Relaxed structures from a DFT study of the surface groups on GaN(0001), with three Cl for every four top Ga atoms

They can include metastable forms, forms that only their symmetry keeps from distorting, and reference structures, such as a clean host or a free molecule. Many lattices were held, and may come from another functional. Learned potentials proposed many of the starting structures, and made any amorphous part.

A slab (9 Cl, 48 Ga, 9 H and 48 N atoms), relaxed in r2SCAN+rVV10 with the first 57 atoms held:
114
Lattice="11.0056 0 0 -5.5028 9.5311 0 0 0 22" pbc="T T F"
H 1.829 0.01 4.75
H -0.906 1.589 4.75
H 1.829 3.168 4.75
H 7.332 3.187 4.75
H 4.597 4.766 4.75
H 7.332 6.345 4.75
H 1.829 6.364 4.75
H -0.906 7.943 4.75
H 1.829 9.522 4.75
N 4.586 1.589 5.704
N -0.917 4.766 5.704
N 4.586 7.943 5.704
N 7.339 0.003 5.77
N 10.085 1.589 5.77
N 1.836 3.18 5.77
N 7.339 3.174 5.77
N 4.582 4.766 5.77
N -3.667 6.357 5.77
N 1.836 6.351 5.77
N -0.921 7.943 5.77
N -3.667 9.528 5.77
Ga 3.708 0.068 6.353
Ga 0.917 1.589 6.389
Ga 6.341 1.589 6.353
Ga 3.708 3.109 6.353
Ga -1.795 3.245 6.353
Ga 0.838 4.766 6.353
Ga 6.42 4.766 6.389
Ga -1.795 6.286 6.353
Ga 3.708 6.422 6.353
Ga 0.917 7.943 6.389
Ga 6.341 7.943 6.353
Ga 3.708 9.463 6.353
N 3.668 0 8.31
N 9.171 0 8.31
N 0.917 1.589 8.31
N 6.42 1.589 8.31
N -1.834 3.177 8.31
N 3.669 3.177 8.31
N 0.917 4.766 8.31
N 6.42 4.766 8.31
N -1.834 6.354 8.31
N 3.669 6.354 8.31
N -4.586 7.943 8.31
N 0.917 7.943 8.31
Ga 1.834 0 8.948
Ga 7.337 0 8.948
Ga -0.917 1.589 8.948
Ga 4.586 1.589 8.948
Ga 1.834 3.177 8.948
Ga 7.337 3.177 8.948
Ga -0.917 4.766 8.948
Ga 4.586 4.766 8.948
Ga -3.668 6.354 8.948
Ga 1.834 6.354 8.948
Ga -0.917 7.943 8.948
Ga 4.586 7.943 8.948
N 1.844 0.001 10.898
N 7.31 0.018 10.883
N 4.576 1.579 10.897
N 10.085 1.579 10.897
N 1.828 3.185 10.897
N 7.363 3.199 10.901
N 4.592 4.732 10.9
N -0.904 4.762 10.897
N 1.863 6.368 10.882
N 7.305 6.366 10.901
N -0.919 7.911 10.883
N 4.582 7.956 10.897
Ga 9.137 0 11.537
Ga 0.917 1.589 11.535
Ga 6.41 1.627 11.533
Ga 0.934 4.795 11.537
Ga -1.863 6.327 11.533
Ga 3.706 6.343 11.532
Ga 0.917 7.943 11.511
Ga -1.817 9.501 11.537
Ga -1.805 3.178 11.574
Ga 3.654 3.151 11.573
Ga 6.42 4.766 11.575
Ga -4.601 7.968 11.574
N 0.916 7.943 13.442
N 9.063 0.013 13.486
N 0.917 1.589 13.466
N 6.393 1.678 13.464
N 3.628 3.105 13.547
N -1.753 3.179 13.548
N 6.419 4.766 13.528
N 0.981 4.853 13.485
N -1.899 6.287 13.464
N 3.758 6.332 13.463
N 6.376 8.013 13.548
N -1.792 9.431 13.485
Ga 7.222 0.042 14.098
Ga 1.927 6.432 14.097
Ga -0.897 7.823 14.099
Ga 1.869 0.043 14.155
Ga 4.568 1.502 14.203
Ga 10.107 1.536 14.155
Ga 1.779 3.187 14.155
Ga 7.384 3.207 14.173
Ga 4.587 4.71 14.172
Ga -0.834 4.795 14.203
Ga 7.287 6.381 14.173
Ga 4.516 8 14.203
Cl 6.001 0.351 16.022
Cl -0.551 6.609 16.022
Cl 2.812 7.339 16.02
Cl 10.449 0.321 16.062
Cl 2.758 0.95 16.06
Cl 0.553 3.503 16.061
Cl 7.839 3.247 16.297
Cl 4.392 4.297 16.297
Cl 7.028 6.754 16.298

A slab (9 Cl, 48 Ga, 9 H and 48 N atoms), relaxed in rev-vdW-DF2 with the first 57 atoms held:
114
Lattice="11.0056 0 0 -5.5028 9.5311 0 0 0 22" pbc="T T F"
H 1.829 0.01 4.75
H -0.906 1.589 4.75
H 1.829 3.168 4.75
H 7.332 3.187 4.75
H 4.597 4.766 4.75
H 7.332 6.345 4.75
H 1.829 6.364 4.75
H -0.906 7.943 4.75
H 1.829 9.522 4.75
N 4.586 1.589 5.704
N -0.917 4.766 5.704
N 4.586 7.943 5.704
N 7.339 0.003 5.77
N 10.085 1.589 5.77
N 1.836 3.18 5.77
N 7.339 3.174 5.77
N 4.582 4.766 5.77
N -3.667 6.357 5.77
N 1.836 6.351 5.77
N -0.921 7.943 5.77
N -3.667 9.528 5.77
Ga 3.708 0.068 6.353
Ga 0.917 1.589 6.389
Ga 6.341 1.589 6.353
Ga 3.708 3.109 6.353
Ga -1.795 3.245 6.353
Ga 0.838 4.766 6.353
Ga 6.42 4.766 6.389
Ga -1.795 6.286 6.353
Ga 3.708 6.422 6.353
Ga 0.917 7.943 6.389
Ga 6.341 7.943 6.353
Ga 3.708 9.463 6.353
N 3.668 0 8.31
N 9.171 0 8.31
N 0.917 1.589 8.31
N 6.42 1.589 8.31
N -1.834 3.177 8.31
N 3.669 3.177 8.31
N 0.917 4.766 8.31
N 6.42 4.766 8.31
N -1.834 6.354 8.31
N 3.669 6.354 8.31
N -4.586 7.943 8.31
N 0.917 7.943 8.31
Ga 1.834 0 8.948
Ga 7.337 0 8.948
Ga -0.917 1.589 8.948
Ga 4.586 1.589 8.948
Ga 1.834 3.177 8.948
Ga 7.337 3.177 8.948
Ga -0.917 4.766 8.948
Ga 4.586 4.766 8.948
Ga -3.668 6.354 8.948
Ga 1.834 6.354 8.948
Ga -0.917 7.943 8.948
Ga 4.586 7.943 8.948
N 1.844 0.002 10.911
N 7.312 0.017 10.895
N 4.577 1.58 10.909
N 10.085 1.579 10.911
N 1.828 3.184 10.911
N 7.363 3.199 10.914
N 4.592 4.732 10.913
N -0.905 4.762 10.909
N 1.862 6.367 10.895
N 7.305 6.366 10.914
N -0.919 7.912 10.895
N 4.583 7.955 10.909
Ga 0.917 7.943 11.536
Ga 0.917 1.588 11.563
Ga 6.411 1.627 11.557
Ga -1.805 3.178 11.601
Ga 3.654 3.151 11.6
Ga 0.932 4.795 11.562
Ga 6.42 4.766 11.602
Ga -1.863 6.328 11.558
Ga 3.705 6.342 11.557
Ga -4.601 7.968 11.601
Ga -1.817 9.503 11.563
Ga 3.635 9.53 11.562
N 9.07 0.01 13.524
N 0.917 1.589 13.506
N 6.395 1.675 13.502
N 0.976 4.848 13.523
N -1.897 6.29 13.502
N 3.755 6.331 13.501
N 0.917 7.943 13.479
N -1.792 9.438 13.524
N 3.631 3.108 13.586
N -1.756 3.179 13.587
N 6.42 4.766 13.567
N 6.378 8.01 13.587
Ga 7.228 0.041 14.147
Ga 1.924 6.428 14.146
Ga -0.898 7.828 14.147
Ga 1.869 0.041 14.205
Ga 10.106 1.537 14.205
Ga 1.781 3.187 14.205
Ga 7.384 3.206 14.225
Ga 4.587 4.71 14.225
Ga 7.288 6.38 14.226
Ga 4.571 1.505 14.259
Ga -0.838 4.795 14.259
Ga 4.519 7.995 14.259
Cl 10.44 0.324 16.13
Cl 6.014 0.357 16.09
Cl 2.76 0.942 16.127
Cl 0.56 3.51 16.128
Cl -0.563 6.617 16.09
Cl 2.81 7.324 16.088
Cl 7.843 3.254 16.363
Cl 4.398 4.29 16.363
Cl 7.021 6.759 16.364

A slab (9 Cl, 48 Ga, 9 H and 48 N atoms), relaxed in PBEsol with the first 57 atoms held:
114
Lattice="11.0056 0 0 -5.5028 9.5311 0 0 0 22" pbc="T T F"
H 1.829 0.01 4.75
H -0.906 1.589 4.75
H 1.829 3.168 4.75
H 7.332 3.187 4.75
H 4.597 4.766 4.75
H 7.332 6.345 4.75
H 1.829 6.364 4.75
H -0.906 7.943 4.75
H 1.829 9.522 4.75
N 4.586 1.589 5.704
N -0.917 4.766 5.704
N 4.586 7.943 5.704
N 7.339 0.003 5.77
N 10.085 1.589 5.77
N 1.836 3.18 5.77
N 7.339 3.174 5.77
N 4.582 4.766 5.77
N -3.667 6.357 5.77
N 1.836 6.351 5.77
N -0.921 7.943 5.77
N -3.667 9.528 5.77
Ga 3.708 0.068 6.353
Ga 0.917 1.589 6.389
Ga 6.341 1.589 6.353
Ga 3.708 3.109 6.353
Ga -1.795 3.245 6.353
Ga 0.838 4.766 6.353
Ga 6.42 4.766 6.389
Ga -1.795 6.286 6.353
Ga 3.708 6.422 6.353
Ga 0.917 7.943 6.389
Ga 6.341 7.943 6.353
Ga 3.708 9.463 6.353
N 3.668 0 8.31
N 9.171 0 8.31
N 0.917 1.589 8.31
N 6.42 1.589 8.31
N -1.834 3.177 8.31
N 3.669 3.177 8.31
N 0.917 4.766 8.31
N 6.42 4.766 8.31
N -1.834 6.354 8.31
N 3.669 6.354 8.31
N -4.586 7.943 8.31
N 0.917 7.943 8.31
Ga 1.834 0 8.948
Ga 7.337 0 8.948
Ga -0.917 1.589 8.948
Ga 4.586 1.589 8.948
Ga 1.834 3.177 8.948
Ga 7.337 3.177 8.948
Ga -0.917 4.766 8.948
Ga 4.586 4.766 8.948
Ga -3.668 6.354 8.948
Ga 1.834 6.354 8.948
Ga -0.917 7.943 8.948
Ga 4.586 7.943 8.948
N 1.843 0 10.898
N 7.312 0.017 10.881
N 4.575 1.578 10.898
N 10.085 1.581 10.898
N 1.83 3.184 10.898
N 7.362 3.199 10.901
N 4.592 4.733 10.901
N -0.903 4.761 10.898
N 1.862 6.367 10.881
N 7.306 6.365 10.901
N -0.919 7.912 10.881
N 4.582 7.957 10.898
Ga 9.137 0.002 11.538
Ga 0.917 1.589 11.532
Ga 6.41 1.626 11.531
Ga 0.936 4.794 11.538
Ga -1.862 6.327 11.531
Ga 3.706 6.344 11.531
Ga 0.917 7.942 11.507
Ga -1.819 9.5 11.537
Ga -1.805 3.179 11.577
Ga 3.655 3.152 11.577
Ga 6.42 4.765 11.578
Ga 6.404 7.966 11.577
N 0.917 7.942 13.435
N 9.065 0.02 13.488
N 0.917 1.589 13.46
N 6.391 1.672 13.463
N 0.988 4.848 13.488
N 6.42 4.765 13.532
N -1.893 6.287 13.463
N 3.755 6.336 13.462
N -1.798 9.429 13.488
N 3.634 3.108 13.552
N -1.757 3.181 13.552
N 6.378 8.007 13.552
Ga 7.223 0.038 14.094
Ga 1.925 6.434 14.093
Ga -0.894 7.824 14.094
Ga 1.863 0.043 14.153
Ga 4.566 1.497 14.204
Ga 10.111 1.542 14.154
Ga 1.783 3.18 14.154
Ga 7.379 3.202 14.172
Ga 4.586 4.716 14.172
Ga -0.828 4.794 14.204
Ga 7.295 6.378 14.172
Ga 4.516 8.004 14.204
Cl 5.965 0.331 16.007
Cl 10.504 0.28 16.04
Cl 2.763 1.013 16.04
Cl 0.494 3.475 16.04
Cl -0.517 6.589 16.007
Cl 2.809 7.377 16.007
Cl 7.796 3.192 16.302
Cl 4.371 4.362 16.303
Cl 7.098 6.744 16.302
